Relaxed surfaces of ZrTi3N4 (Cmmm)

Miller indices refer to the conventional cell with roughly a = 6.1 Å, b = 8.6 Å, c = 3.0 Å. A slab's termination, or an adsorbate's site, needn't be the most stable one. Unless it was free, the lattice is the bulk crystal's, which may come from another functional.

A (010) slab (12 N, 9 Ti and 3 Zr atoms), relaxed in PBEsol with the first 8 atoms held:
24
Lattice="3.0446 0 0 0 6.0827 0 0 0 25.8039" pbc="T T F"
Ti 0 0 11.8
N 1.522 1.445 11.8
Zr 0 3.041 11.8
N 1.522 4.638 11.8
N 0 0 13.897
Ti 1.522 1.521 13.95
N 0 3.041 14.004
Ti 1.522 4.562 13.95
N 1.522 1.598 7.46
N 1.522 4.485 7.46
Zr 0 0 7.562
Ti 0 3.041 7.673
N 0 3.041 9.608
N 0 0 9.667
Ti 1.522 1.51 9.681
Ti 1.522 4.573 9.681
Zr 0 0 16.074
N 1.522 1.597 16.105
Ti 0 3.041 16.074
N 1.522 4.485 16.105
Ti 1.522 1.547 18.11
Ti 1.522 4.535 18.11
N 0 0 18.321
N 0 3.041 18.264

A (201) slab (20 N, 15 Ti and 5 Zr atoms), relaxed in PBEsol:
40
Lattice="6.0837 0 0 0.0045 6.0837 0 0 0 23.714" pbc="T T F"
N 3.083 3.08 7.518
N 6.048 3.079 7.532
N 3.083 6.046 7.532
N 6.05 6.046 7.454
Zr 1.525 1.524 7.568
Ti 4.554 1.538 7.719
Ti 1.542 4.552 7.719
Ti 4.558 4.555 7.695
Zr 0.004 0.004 9.714
Ti 3.037 0.008 9.714
N 1.561 1.559 9.711
N 4.526 1.561 9.725
Ti 0.01 3.037 9.714
Ti 3.037 3.035 9.705
N 1.564 4.525 9.725
N 4.527 4.523 9.658
N 3 2.998 11.797
N 0.041 0.041 11.917
N 2.999 0.04 11.857
Ti 1.52 1.519 11.857
Ti 4.562 1.519 11.857
N 0.042 2.998 11.857
Ti 1.523 4.561 11.857
Zr 4.564 4.561 11.857
Ti 0.004 0.004 14.009
Ti 3.031 0.002 14.001
N 1.48 1.479 14.003
N 4.599 1.478 13.989
Ti 0.004 3.031 14.001
Zr 3.037 3.034 14
N 1.481 4.598 13.989
N 4.602 4.599 14.056
Ti 4.571 1.5 15.995
Ti 1.504 4.57 15.995
Ti 4.571 4.567 16.019
Zr 1.516 1.514 16.146
N 6.046 3.076 16.182
N 3.081 6.043 16.182
N 6.046 6.042 16.196
N 3.079 3.077 16.26
